Relaxed structures from a DFT study of these cases:
- WF6 adsorbed on a full inhibitor layer of bis(dimethylamino)dimethylsilane (bound by SiMe2(NMe2)2 + H* → SiC4H12N* + C2H7N; 1.8 per nm²) on amorphous Al2O3 with 7.2 OH per nm²
- the reaction WF6 → WF5* + F* at a full inhibitor layer of bis(dimethylamino)dimethylsilane (bound by SiMe2(NMe2)2 + H* → SiC4H12N* + C2H7N; 1.8 per nm²) on amorphous Al2O3 with 7.2 OH per nm²
- the reaction O-H* + WF6 → O-WF5* + HF at a full inhibitor layer of bis(dimethylamino)dimethylsilane (bound by SiMe2(NMe2)2 + H* → SiC4H12N* + C2H7N; 1.8 per nm²) on amorphous Al2O3 with 7.2 OH per nm²
- the reaction O-[C4H12NSi]* + WF6 → O-WF5* + [C4H12NSi]F at a full inhibitor layer of bis(dimethylamino)dimethylsilane (bound by SiMe2(NMe2)2 + H* → SiC4H12N* + C2H7N; 1.8 per nm²) on amorphous Al2O3 with 7.2 OH per nm²
- WF6 adsorbed on a full inhibitor layer of bis(dimethylamino)dimethylsilane (bound by SiMe2(NMe2)2 + H* → SiC4H12N* + C2H7N; 1.8 per nm²), less one molecule per cell, on amorphous Al2O3 with 7.2 OH per nm²
- the reaction O-[C4H12NSi]* + WF6 → O-WF5* + [C4H12NSi]F at a full inhibitor layer of bis(dimethylamino)dimethylsilane (bound by SiMe2(NMe2)2 + H* → SiC4H12N* + C2H7N; 1.8 per nm²), less one molecule per cell, on amorphous Al2O3 with 7.2 OH per nm²
- the reaction O-H* + WF6 → O-WF5* + HF at a full inhibitor layer of bis(dimethylamino)dimethylsilane (bound by SiMe2(NMe2)2 + H* → SiC4H12N* + C2H7N; 1.8 per nm²), less one molecule per cell, on amorphous Al2O3 with 7.2 OH per nm²
- the reaction WF6 → WF5* + F* at a full inhibitor layer of bis(dimethylamino)dimethylsilane (bound by SiMe2(NMe2)2 + H* → SiC4H12N* + C2H7N; 1.8 per nm²), less one molecule per cell, on amorphous Al2O3 with 7.2 OH per nm²

They can include metastable forms and reference structures, such as a clean host or a free molecule. Learned potentials proposed many of the starting structures, and made any amorphous part.

A slab (Al36C8F5H35N2O61Si2W), relaxed in r2SCAN+rVV10 with the first 52 atoms held:
150
Lattice="10.3634 0 0 -0.0736 10.699 0 0 0 30" pbc="T T F"
H 0.559 4.656 6
H 9.607 0.713 6.199
H 5.632 10.403 6.731
O 0.467 5.129 6.829
O 9.748 10.666 6.761
H 9.216 6.821 7.071
O 5.081 10.394 7.52
H 5.85 3.325 7.611
H 1.074 0.032 7.696
O 8.667 6.339 7.703
O 9.895 2.857 7.856
O 7.309 9.059 7.923
O 7.394 1.112 8.008
O 5.21 2.731 8.013
O 2.407 3.369 8.13
Al 9.449 4.684 8.081
Al 1.776 5.05 8.104
O 2.843 6.349 8.106
Al 8.641 10.293 8.097
O 1.708 0.529 8.281
Al 1.059 2.227 8.485
Al 5.694 1.061 8.626
O 7.882 4.029 8.639
O 9.609 8.793 8.656
Al 8.473 2.212 8.85
Al 5.698 9.097 8.78
Al 8.071 7.672 8.858
O 3.776 9.044 9.201
Al 3.864 3.176 9.336
O 0.419 4.942 9.326
O 9.387 0.712 9.424
Al 3.141 7.388 9.432
O 4.031 1.361 9.509
O 6.329 7.542 9.528
Al 2.936 10.63 9.5
O 5.972 10.427 9.972
Al 6.879 4.149 10.114
O 0.801 2.328 10.245
O 5.134 4.168 10.174
Al 10.305 8.272 10.16
O 1.593 7.613 10.329
O 9.011 7.104 10.36
O 7.605 2.534 10.503
O 2.728 4.054 10.619
Al 0.226 0.58 10.739
O 4.096 6.629 10.674
Al 0.954 4.024 10.781
O 1.936 10.629 10.955
O 7.274 5.504 11.122
Al 5.875 6.843 11.183
O 9.971 9.604 11.252
Al 4.009 4.947 11.604
Al 5.88 10.116 11.639
Al 8.893 5.928 11.709
O 10.062 4.544 11.957
Al 8.009 1.805 12.091
Al 1.991 7.289 12.082
O 9.732 1.311 12.202
O 6.36 8.449 12.202
O 4.378 10.54 12.489
O 6.879 0.542 12.579
O 2.469 5.659 12.552
O 5.238 5.968 12.617
O 0.28 7.439 12.68
Al 2.543 10.398 12.694
O 4.481 3.599 12.799
Al 10.088 9.145 12.902
O 2.74 8.536 13.079
O 2.272 1.463 13.238
O 7.617 3.093 13.21
O 8.616 5.905 13.518
O 0.887 10.228 13.554
Al 0.379 1.217 13.714
Al 3.487 2.541 13.783
Al 5.999 3.345 13.786
Al 9.688 4.34 13.83
Al 7.066 8.522 13.882
O 8.813 8.603 13.945
Al 5.329 0.227 14.035
Al 2.246 5.423 14.281
Al 5.139 6.161 14.318
O 0.171 2.864 14.395
O 5.054 1.911 14.466
O 0.543 5.498 14.538
Al 9.974 7.053 14.463
O 2.585 3.74 14.78
O 6.494 7.154 14.809
O 6.584 9.998 14.807
O 9.349 0.816 14.895
H 1.652 3.357 14.87
O 6.037 4.725 14.915
O 3.498 6.556 14.863
O 3.817 10.045 14.885
Al 2.828 8.36 14.967
Al 7.648 5.637 15.109
O 1.025 7.966 15.261
O 8.64 4.146 15.399
Al 9.154 2.47 15.69
Al 7.993 10.647 15.716
H 3.768 10.209 15.843
O 8.855 6.764 15.932
F 2.114 1.372 16.081
H 0.986 7.745 16.249
H 8.548 7.625 16.302
O 7.675 1.573 16.493
O 3.161 8.536 16.708
H 5.15 3.402 16.807
O 8.369 9.347 16.8
H 4.619 1.752 17.095
O 10.302 2.253 17.126
H 1.831 5.202 17.112
H 0.083 5.376 17.306
H 4.074 5.61 17.297
H 9.189 9.446 17.292
C 5.185 2.579 17.521
F 0.572 10.398 17.457
H 6.609 4.823 17.622
W 1.341 1.405 17.807
C 1.051 5.613 17.753
Si 6.906 2.052 17.928
N 1.204 7.06 17.903
H 8.262 5.327 18.046
Si 2.868 7.682 18.046
F 2.958 0.53 18.246
C 4.078 6.263 18.171
F 2.197 2.959 18.324
H 5.08 6.695 18.257
H 4.676 2.894 18.433
C 7.39 4.754 18.382
H 9.555 7.323 18.454
N 7.739 3.37 18.636
H 6.317 10.439 18.581
H 1.13 5.101 18.722
C 0.191 7.55 18.837
C 6.933 0.569 19.045
H 0.274 8.626 18.974
H 3.909 5.639 19.053
H 7.941 0.206 19.258
H 6.999 5.237 19.288
H 9.67 3.725 19.417
F 0.729 1.166 19.538
C 3.023 8.656 19.624
C 8.722 3.246 19.693
H 4.005 9.131 19.674
H 2.28 9.442 19.749
H 0.281 7.075 19.825
H 8.927 2.201 19.916
H 6.443 0.8 19.994
H 2.939 7.974 20.475
H 8.366 3.726 20.615

A slab (Al36C8F6H36N2O61Si2W), relaxed in r2SCAN+rVV10 with the first 52 atoms held:
152
Lattice="10.3634 0 0 -0.0736 10.699 0 0 0 30" pbc="T T F"
H 0.559 4.656 6
H 9.607 0.713 6.199
H 5.632 10.403 6.731
O 0.467 5.129 6.829
O 9.748 10.666 6.761
H 9.216 6.821 7.071
O 5.081 10.394 7.52
H 5.85 3.325 7.611
H 1.074 0.032 7.696
O 8.667 6.339 7.703
O 9.895 2.857 7.856
O 7.309 9.059 7.923
O 7.394 1.112 8.008
O 5.21 2.731 8.013
O 2.407 3.369 8.13
Al 9.449 4.684 8.081
Al 1.776 5.05 8.104
O 2.843 6.349 8.106
Al 8.641 10.293 8.097
O 1.708 0.529 8.281
Al 1.059 2.227 8.485
Al 5.694 1.061 8.626
O 7.882 4.029 8.639
O 9.609 8.793 8.656
Al 8.473 2.212 8.85
Al 5.698 9.097 8.78
Al 8.071 7.672 8.858
O 3.776 9.044 9.201
Al 3.864 3.176 9.336
O 0.419 4.942 9.326
O 9.387 0.712 9.424
Al 3.141 7.388 9.432
O 4.031 1.361 9.509
O 6.329 7.542 9.528
Al 2.936 10.63 9.5
O 5.972 10.427 9.972
Al 6.879 4.149 10.114
O 0.801 2.328 10.245
O 5.134 4.168 10.174
Al 10.305 8.272 10.16
O 1.593 7.613 10.329
O 9.011 7.104 10.36
O 7.605 2.534 10.503
O 2.728 4.054 10.619
Al 0.226 0.58 10.739
O 4.096 6.629 10.674
Al 0.954 4.024 10.781
O 1.936 10.629 10.955
O 7.274 5.504 11.122
Al 5.875 6.843 11.183
O 9.971 9.604 11.252
Al 4.009 4.947 11.604
Al 8.888 5.924 11.699
Al 5.909 10.131 11.658
O 10.064 4.548 11.963
Al 8.037 1.789 12.071
Al 1.985 7.301 12.089
O 9.773 1.342 12.196
O 6.341 8.428 12.185
O 7.061 0.432 12.528
O 2.443 5.656 12.53
O 5.235 5.948 12.606
O 4.41 10.542 12.553
O 0.279 7.465 12.713
Al 2.538 10.38 12.722
O 4.485 3.575 12.786
Al 10.06 9.161 12.904
O 2.741 8.536 13.097
O 7.584 3.057 13.182
O 2.276 1.442 13.294
O 8.624 5.939 13.501
O 0.863 10.23 13.565
Al 0.381 1.233 13.712
Al 3.493 2.542 13.778
Al 5.993 3.32 13.788
Al 9.703 4.355 13.83
Al 7.039 8.521 13.848
O 8.788 8.65 13.977
Al 5.18 0.163 14.183
Al 2.236 5.414 14.256
Al 5.12 6.146 14.303
O 0.188 2.879 14.414
O 5.037 1.891 14.499
Al 9.974 7.066 14.484
O 0.541 5.511 14.561
O 2.594 3.742 14.747
O 3.48 6.547 14.811
O 6.476 7.15 14.78
O 6.522 9.971 14.819
O 9.345 0.86 14.896
H 1.673 3.362 14.91
O 6.015 4.715 14.901
O 3.63 10.077 14.945
Al 2.819 8.335 15.015
Al 7.622 5.64 15.054
O 8.581 4.144 15.315
O 1.01 7.973 15.331
Al 8.011 10.6 15.628
Al 9.165 2.507 15.687
H 3.45 10.469 15.84
O 8.825 6.743 15.931
H 1.011 7.632 16.296
H 8.528 7.595 16.316
O 7.631 1.441 16.526
O 3.267 8.329 16.738
O 8.531 9.394 16.775
H 3.468 4.978 16.886
H 9.483 9.437 16.921
F 3.362 0.757 17.084
F 9.865 2.719 17.22
F 2.113 2.916 17.233
H 5.476 3.383 17.383
H 1.175 4.958 17.502
H 4.889 5.791 17.535
F 0.876 0.474 17.595
C 3.822 5.609 17.698
H 7.04 4.058 17.841
H 5.103 0.087 17.946
H 9.992 5.663 17.931
N 1.227 7.027 17.929
Si 2.995 7.267 17.92
Si 6.994 1.632 18.025
C 6.282 3.319 18.118
C 0.698 5.681 18.158
W 2.142 1.549 18.494
H 9.794 7.942 18.528
H 0.854 9.013 18.523
H 6.507 9.954 18.457
C 6.004 0.177 18.554
H 9.256 1.98 18.595
H 3.736 5.023 18.617
C 0.503 8.003 18.743
H 8.836 10.296 18.911
H 5.858 3.578 19.086
N 8.479 1.646 19.198
F 3.701 2.297 19.216
H 0.841 5.346 19.197
F 2.545 0.044 19.531
H 5.669 0.282 19.59
O 1.026 2.254 19.578
C 3.613 7.853 19.577
H 4.707 7.897 19.551
C 8.857 0.309 19.732
H 0.635 7.828 19.821
H 8.275 3.63 19.894
H 3.247 8.829 19.878
H 9.826 0.394 20.22
C 8.36 2.629 20.308
H 3.339 7.126 20.348
H 8.029 10.687 20.448
H 7.478 2.399 20.906
H 9.257 2.569 20.92

A slab (Al36C8H36N2O61Si2), relaxed in r2SCAN+rVV10 with the first 52 atoms held:
145
Lattice="10.3634 0 0 -0.0736 10.699 0 0 0 27.5" pbc="T T F"
H 0.559 4.656 6
H 9.607 0.713 6.199
H 5.632 10.403 6.731
O 0.467 5.129 6.829
O 9.748 10.666 6.761
H 9.216 6.821 7.071
O 5.081 10.394 7.52
H 5.85 3.325 7.611
H 1.074 0.032 7.696
O 8.667 6.339 7.703
O 9.895 2.857 7.856
O 7.309 9.059 7.923
O 7.394 1.112 8.008
O 5.21 2.731 8.013
O 2.407 3.369 8.13
Al 9.449 4.684 8.081
Al 1.776 5.05 8.104
O 2.843 6.349 8.106
Al 8.641 10.293 8.097
O 1.708 0.529 8.281
Al 1.059 2.227 8.485
Al 5.694 1.061 8.626
O 7.882 4.029 8.639
O 9.609 8.793 8.656
Al 8.473 2.212 8.85
Al 5.698 9.097 8.78
Al 8.071 7.672 8.858
O 3.776 9.044 9.201
Al 3.864 3.176 9.336
O 0.419 4.942 9.326
O 9.387 0.712 9.424
Al 3.141 7.388 9.432
O 4.031 1.361 9.509
O 6.329 7.542 9.528
Al 2.936 10.63 9.5
O 5.972 10.427 9.972
Al 6.879 4.149 10.114
O 0.801 2.328 10.245
O 5.134 4.168 10.174
Al 10.305 8.272 10.16
O 1.593 7.613 10.329
O 9.011 7.104 10.36
O 7.605 2.534 10.503
O 2.728 4.054 10.619
Al 0.226 0.58 10.739
O 4.096 6.629 10.674
Al 0.954 4.024 10.781
O 1.936 10.629 10.955
O 7.274 5.504 11.122
Al 5.875 6.843 11.183
O 9.971 9.604 11.252
Al 4.009 4.947 11.604
Al 5.879 10.117 11.642
Al 8.892 5.934 11.702
O 10.056 4.546 11.952
Al 8.009 1.812 12.088
Al 1.991 7.263 12.083
O 9.738 1.325 12.213
O 6.365 8.453 12.205
O 4.383 10.534 12.507
O 6.881 0.547 12.581
O 2.476 5.643 12.569
O 5.236 5.97 12.617
O 0.273 7.415 12.659
Al 2.548 10.394 12.689
O 4.509 3.566 12.764
Al 10.1 9.117 12.894
O 2.723 8.535 13.069
O 7.624 3.114 13.179
O 2.312 1.421 13.335
O 8.615 5.918 13.511
O 0.872 10.228 13.535
Al 0.394 1.208 13.713
Al 3.495 2.588 13.83
Al 6.008 3.34 13.775
Al 9.68 4.361 13.81
Al 7.069 8.524 13.89
O 8.818 8.598 13.94
Al 5.358 0.236 14.041
O 0.317 2.92 14.323
Al 2.273 5.351 14.315
Al 5.133 6.155 14.318
O 5.073 1.913 14.496
O 0.552 5.514 14.539
Al 9.958 7.041 14.456
H 1.253 3.249 14.647
O 2.64 3.738 14.814
O 6.491 7.155 14.812
O 6.636 10.018 14.813
O 9.406 0.937 14.945
O 6.047 4.724 14.9
O 3.493 6.57 14.861
Al 2.835 8.327 14.942
O 3.913 9.95 14.918
Al 7.642 5.621 15.093
O 0.966 8.064 15.194
O 8.654 4.125 15.335
Al 8.056 10.677 15.7
Al 9.156 2.512 15.89
O 8.854 6.733 15.942
H 3.944 10.037 15.885
H 0.746 8.378 16.097
H 8.543 7.588 16.316
O 7.652 1.543 16.528
O 3.057 8.495 16.707
O 8.505 9.383 16.76
H 4.563 1.235 16.926
H 9.398 9.354 17.13
H 0.992 5.95 17.181
O 10.169 2.581 17.287
H 0.427 3.306 17.364
H 4.414 3.451 17.424
H 5.164 5.04 17.362
H 2.69 5.518 17.438
H 5.315 10.516 17.617
H 1.76 10.615 17.677
C 5.166 0.879 17.765
C 1.85 6.087 17.847
Si 6.751 1.843 17.922
C 5.105 4.113 17.947
H 7.475 5.337 17.994
Si 2.327 7.889 18.009
N 6.416 3.513 18.083
N 0.807 8.799 18.168
H 0.18 0.111 18.252
C 1.027 10.237 18.392
C 7.398 4.435 18.62
H 4.563 0.962 18.672
H 8.388 3.979 18.65
H 1.598 5.647 18.816
H 4.67 4.369 18.925
H 9.982 7.226 18.917
H 7.924 0.141 19.236
C 10.24 8.257 19.166
H 9.315 8.838 19.179
C 7.791 1.222 19.33
H 8.783 1.678 19.309
H 4.321 7.529 19.397
H 1.393 10.446 19.408
C 3.416 8.135 19.501
H 7.132 4.772 19.632
H 3.731 9.176 19.597
H 0.294 8.281 20.184
H 7.327 1.427 20.297
H 2.926 7.839 20.432

A slab (Al36C8F6H36N2O61Si2W), relaxed in r2SCAN+rVV10 with the first 52 atoms held:
152
Lattice="10.3634 0 0 -0.0736 10.699 0 0 0 30" pbc="T T F"
H 0.559 4.656 6
H 9.607 0.713 6.199
H 5.632 10.403 6.731
O 0.467 5.129 6.829
O 9.748 10.666 6.761
H 9.216 6.821 7.071
O 5.081 10.394 7.52
H 5.85 3.325 7.611
H 1.074 0.032 7.696
O 8.667 6.339 7.703
O 9.895 2.857 7.856
O 7.309 9.059 7.923
O 7.394 1.112 8.008
O 5.21 2.731 8.013
O 2.407 3.369 8.13
Al 9.449 4.684 8.081
Al 1.776 5.05 8.104
O 2.843 6.349 8.106
Al 8.641 10.293 8.097
O 1.708 0.529 8.281
Al 1.059 2.227 8.485
Al 5.694 1.061 8.626
O 7.882 4.029 8.639
O 9.609 8.793 8.656
Al 8.473 2.212 8.85
Al 5.698 9.097 8.78
Al 8.071 7.672 8.858
O 3.776 9.044 9.201
Al 3.864 3.176 9.336
O 0.419 4.942 9.326
O 9.387 0.712 9.424
Al 3.141 7.388 9.432
O 4.031 1.361 9.509
O 6.329 7.542 9.528
Al 2.936 10.63 9.5
O 5.972 10.427 9.972
Al 6.879 4.149 10.114
O 0.801 2.328 10.245
O 5.134 4.168 10.174
Al 10.305 8.272 10.16
O 1.593 7.613 10.329
O 9.011 7.104 10.36
O 7.605 2.534 10.503
O 2.728 4.054 10.619
Al 0.226 0.58 10.739
O 4.096 6.629 10.674
Al 0.954 4.024 10.781
O 1.936 10.629 10.955
O 7.274 5.504 11.122
Al 5.875 6.843 11.183
O 9.971 9.604 11.252
Al 4.009 4.947 11.604
Al 5.88 10.113 11.638
Al 8.889 5.931 11.706
O 10.059 4.557 11.947
Al 8.012 1.817 12.09
Al 1.996 7.264 12.078
O 9.734 1.312 12.213
O 6.387 8.459 12.2
O 4.389 10.522 12.525
O 6.871 0.555 12.576
O 2.476 5.644 12.56
O 5.23 5.976 12.622
O 0.287 7.427 12.67
Al 2.547 10.414 12.677
O 4.52 3.56 12.754
Al 10.11 9.125 12.893
O 2.727 8.554 13.052
O 7.635 3.125 13.172
O 2.338 1.409 13.352
O 8.633 5.921 13.522
O 0.868 10.241 13.552
Al 0.375 1.222 13.727
Al 3.518 2.582 13.839
Al 6.018 3.348 13.762
Al 9.69 4.367 13.818
Al 7.101 8.532 13.883
Al 5.413 0.241 14.023
O 8.851 8.613 13.967
O 0.358 2.946 14.241
Al 2.286 5.341 14.305
Al 5.151 6.155 14.333
O 5.101 1.904 14.481
Al 9.98 7.049 14.469
H 1.268 3.251 14.609
O 0.574 5.532 14.553
O 2.687 3.75 14.813
O 3.49 6.592 14.824
O 6.52 7.159 14.776
O 6.685 10.029 14.807
O 6.058 4.72 14.899
Al 2.864 8.315 14.89
O 9.371 0.995 14.955
O 3.982 9.846 14.975
Al 7.651 5.635 15.117
O 1.026 8.094 15.221
O 8.661 4.123 15.348
Al 8.074 10.679 15.756
O 8.877 6.748 15.936
H 0.673 8.68 15.906
H 4.247 9.917 15.906
Al 9.104 2.523 15.971
H 8.617 7.594 16.362
O 7.66 1.513 16.634
O 3.169 8.251 16.79
O 8.681 9.403 16.764
H 4.749 2.731 16.986
F 5.17 6.624 17.081
O 10.279 2.573 17.223
H 4.656 1.002 17.299
H 0.449 3.359 17.342
F 5.411 9.312 17.314
H 0.727 0.297 17.354
H 6.086 4.47 17.444
H 1.257 9.322 17.558
H 9.023 9.618 17.645
C 5.015 1.952 17.701
H 7.642 5.263 17.792
C 1.102 10.28 18.05
Si 6.831 1.867 18.085
H 0.89 7.196 18.091
W 4.332 7.959 18.102
C 6.84 4.629 18.211
H 2.09 10.668 18.325
H 9.532 7.026 18.439
H 4.468 2.138 18.63
N 7.366 3.371 18.689
C 0.153 7.151 18.894
H 6.726 10.266 18.946
H 6.382 5.207 19.023
F 3.388 6.656 19.002
F 5.836 7.741 19.227
N 0.251 10.096 19.22
C 7.225 0.513 19.283
H 9.271 4.006 19.346
F 3.685 9.221 19.283
H 8.299 0.364 19.393
H 0.077 1.471 19.415
H 0.366 6.246 19.471
C 8.354 3.546 19.734
C 0.347 0.614 20.036
Si 0.181 8.588 20.066
H 8.621 2.591 20.18
H 6.806 0.734 20.268
H 1.348 0.796 20.452
H 7.955 4.194 20.525
H 8.146 8.693 20.664
H 10.007 0.538 20.865
F 1.485 8.413 20.995
C 9.085 8.562 21.206
H 9.045 7.595 21.713
H 9.145 9.328 21.981

A slab (Al36C4F5H24NO61SiW), relaxed in r2SCAN+rVV10 with the first 52 atoms held:
133
Lattice="10.3634 0 0 -0.0736 10.699 0 0 0 30" pbc="T T F"
H 0.559 4.656 6
H 9.607 0.713 6.199
H 5.632 10.403 6.731
O 0.467 5.129 6.829
O 9.748 10.666 6.761
H 9.216 6.821 7.071
O 5.081 10.394 7.52
H 5.85 3.325 7.611
H 1.074 0.032 7.696
O 8.667 6.339 7.703
O 9.895 2.857 7.856
O 7.309 9.059 7.923
O 7.394 1.112 8.008
O 5.21 2.731 8.013
O 2.407 3.369 8.13
Al 9.449 4.684 8.081
Al 1.776 5.05 8.104
O 2.843 6.349 8.106
Al 8.641 10.293 8.097
O 1.708 0.529 8.281
Al 1.059 2.227 8.485
Al 5.694 1.061 8.626
O 7.882 4.029 8.639
O 9.609 8.793 8.656
Al 8.473 2.212 8.85
Al 5.698 9.097 8.78
Al 8.071 7.672 8.858
O 3.776 9.044 9.201
Al 3.864 3.176 9.336
O 0.419 4.942 9.326
O 9.387 0.712 9.424
Al 3.141 7.388 9.432
O 4.031 1.361 9.509
O 6.329 7.542 9.528
Al 2.936 10.63 9.5
O 5.972 10.427 9.972
Al 6.879 4.149 10.114
O 0.801 2.328 10.245
O 5.134 4.168 10.174
Al 10.305 8.272 10.16
O 1.593 7.613 10.329
O 9.011 7.104 10.36
O 7.605 2.534 10.503
O 2.728 4.054 10.619
Al 0.226 0.58 10.739
O 4.096 6.629 10.674
Al 0.954 4.024 10.781
O 1.936 10.629 10.955
O 7.274 5.504 11.122
Al 5.875 6.843 11.183
O 9.971 9.604 11.252
Al 4.009 4.947 11.604
Al 5.885 10.112 11.639
Al 8.888 5.93 11.707
O 10.06 4.559 11.948
Al 8.014 1.819 12.091
Al 1.993 7.264 12.078
O 9.738 1.318 12.205
O 6.387 8.455 12.202
O 4.389 10.522 12.514
O 6.871 0.559 12.575
O 2.484 5.651 12.57
O 5.233 5.979 12.626
O 0.284 7.43 12.673
Al 2.549 10.415 12.674
O 4.523 3.563 12.756
Al 10.104 9.13 12.897
O 2.727 8.551 13.05
O 7.635 3.129 13.174
O 2.336 1.416 13.341
O 8.629 5.919 13.524
O 0.876 10.239 13.541
Al 0.383 1.218 13.716
Al 3.513 2.589 13.838
Al 6.019 3.347 13.768
Al 9.693 4.366 13.817
Al 7.09 8.522 13.89
Al 5.401 0.243 14.017
O 8.841 8.615 13.97
O 0.352 2.939 14.249
Al 2.289 5.352 14.317
Al 5.152 6.155 14.336
O 5.094 1.906 14.485
O 0.573 5.528 14.545
Al 9.977 7.045 14.463
H 1.259 3.247 14.623
O 2.686 3.755 14.814
O 6.519 7.152 14.802
O 6.662 10.021 14.797
O 9.362 0.97 14.908
O 6.06 4.718 14.909
O 3.499 6.603 14.852
Al 2.851 8.33 14.882
O 3.963 9.872 14.958
Al 7.659 5.623 15.129
O 1.016 8.085 15.208
O 8.678 4.116 15.356
Al 8.066 10.676 15.717
Al 9.145 2.501 15.94
O 8.89 6.742 15.942
H 4.168 9.998 15.898
H 0.734 8.499 16.034
H 8.612 7.592 16.347
O 7.67 1.511 16.591
O 8.638 9.384 16.738
O 3.052 8.361 16.777
H 4.849 2.732 16.998
O -0.007 2.394 17.148
F 5.087 6.827 17.302
H 0.471 3.159 17.464
H 6.047 4.555 17.519
F 5.237 9.502 17.455
H 4.707 1.082 17.596
H 8.627 9.523 17.687
C 5.124 2.065 17.816
H 7.556 5.467 17.767
Si 6.959 1.961 18.066
C 6.869 4.727 18.21
W 4.111 8.156 18.19
N 7.571 3.497 18.508
H 4.641 2.428 18.727
H 9.368 4.45 19.037
F 3.128 6.851 19.049
H 6.458 5.198 19.112
H 6.952 10.401 19.057
F 3.287 9.443 19.233
H 8.563 0.557 19.318
C 7.475 0.669 19.297
C 8.67 3.704 19.435
F 5.479 8.038 19.484
H 9.228 2.784 19.592
H 7.153 0.932 20.306
H 8.308 4.071 20.404

A slab (Al36C4F6H25NO61SiW), relaxed in r2SCAN+rVV10 with the first 52 atoms held:
135
Lattice="10.3634 0 0 -0.0736 10.699 0 0 0 27.5" pbc="T T F"
H 0.559 4.656 6
H 9.607 0.713 6.199
H 5.632 10.403 6.731
O 0.467 5.129 6.829
O 9.748 10.666 6.761
H 9.216 6.821 7.071
O 5.081 10.394 7.52
H 5.85 3.325 7.611
H 1.074 0.032 7.696
O 8.667 6.339 7.703
O 9.895 2.857 7.856
O 7.309 9.059 7.923
O 7.394 1.112 8.008
O 5.21 2.731 8.013
O 2.407 3.369 8.13
Al 9.449 4.684 8.081
Al 1.776 5.05 8.104
O 2.843 6.349 8.106
Al 8.641 10.293 8.097
O 1.708 0.529 8.281
Al 1.059 2.227 8.485
Al 5.694 1.061 8.626
O 7.882 4.029 8.639
O 9.609 8.793 8.656
Al 8.473 2.212 8.85
Al 5.698 9.097 8.78
Al 8.071 7.672 8.858
O 3.776 9.044 9.201
Al 3.864 3.176 9.336
O 0.419 4.942 9.326
O 9.387 0.712 9.424
Al 3.141 7.388 9.432
O 4.031 1.361 9.509
O 6.329 7.542 9.528
Al 2.936 10.63 9.5
O 5.972 10.427 9.972
Al 6.879 4.149 10.114
O 0.801 2.328 10.245
O 5.134 4.168 10.174
Al 10.305 8.272 10.16
O 1.593 7.613 10.329
O 9.011 7.104 10.36
O 7.605 2.534 10.503
O 2.728 4.054 10.619
Al 0.226 0.58 10.739
O 4.096 6.629 10.674
Al 0.954 4.024 10.781
O 1.936 10.629 10.955
O 7.274 5.504 11.122
Al 5.875 6.843 11.183
O 9.971 9.604 11.252
Al 4.009 4.947 11.604
Al 5.889 10.128 11.647
Al 8.894 5.932 11.702
O 10.065 4.548 11.96
Al 8.019 1.8 12.081
Al 1.987 7.278 12.082
O 9.747 1.322 12.209
O 6.351 8.44 12.185
O 4.385 10.547 12.511
O 6.945 0.51 12.555
O 2.466 5.647 12.564
O 5.234 5.961 12.613
O 0.269 7.429 12.668
Al 2.545 10.379 12.695
O 4.494 3.588 12.807
Al 10.087 9.135 12.9
O 2.741 8.526 13.071
O 7.612 3.071 13.211
O 2.282 1.438 13.31
O 8.62 5.931 13.506
O 0.885 10.226 13.527
Al 0.385 1.212 13.72
Al 3.496 2.545 13.786
Al 6.007 3.311 13.82
Al 9.698 4.355 13.823
Al 7.054 8.511 13.854
O 8.802 8.621 13.952
Al 5.259 0.173 14.107
Al 2.253 5.415 14.3
Al 5.133 6.144 14.314
O 0.176 2.871 14.399
O 5.028 1.885 14.501
Al 9.942 7.047 14.454
O 0.549 5.511 14.56
O 2.574 3.721 14.795
O 6.487 7.147 14.792
O 6.58 9.974 14.782
H 1.628 3.349 14.853
O 6.028 4.715 14.921
O 3.5 6.559 14.864
O 9.443 0.803 14.972
Al 2.833 8.352 14.971
O 3.813 9.974 14.953
Al 7.632 5.645 15.092
O 0.969 8.036 15.169
O 8.626 4.172 15.338
Al 9.129 2.489 15.668
Al 8.012 10.62 15.667
O 8.847 6.755 15.937
H 3.829 10.323 15.963
H 0.929 8.087 16.136
O 7.579 1.592 16.231
H 8.554 7.599 16.347
H 2.645 1.72 16.775
O 2.837 8.343 16.754
O 8.326 9.364 16.819
H 1.746 0.188 16.861
H 7.174 1.817 17.075
O 9.937 2.872 17.277
H 10.043 3.835 17.278
N 3.777 0.06 17.425
C 2.51 0.798 17.352
H 4.96 1.798 17.401
H 5.904 8.558 17.515
H 8.831 9.596 17.602
H 5.767 0.345 18.044
C 4.826 0.896 18.009
Si 3.525 9.073 18.01
F 9.696 0.761 18.262
H 2.147 1.079 18.343
C 5.225 8.414 18.36
H 5.148 7.338 18.543
F 7.838 2.213 18.818
H 4.582 1.217 19.03
F 9.416 4.215 19.198
H 5.689 8.859 19.243
W 9.664 2.346 19.306
F 1.073 2.898 19.318
H 1.432 9.426 19.293
C 2.426 9.027 19.506
H 2.302 8 19.857
H 2.841 9.608 20.333
F 0.033 1.06 20.442
F 8.883 2.729 20.936
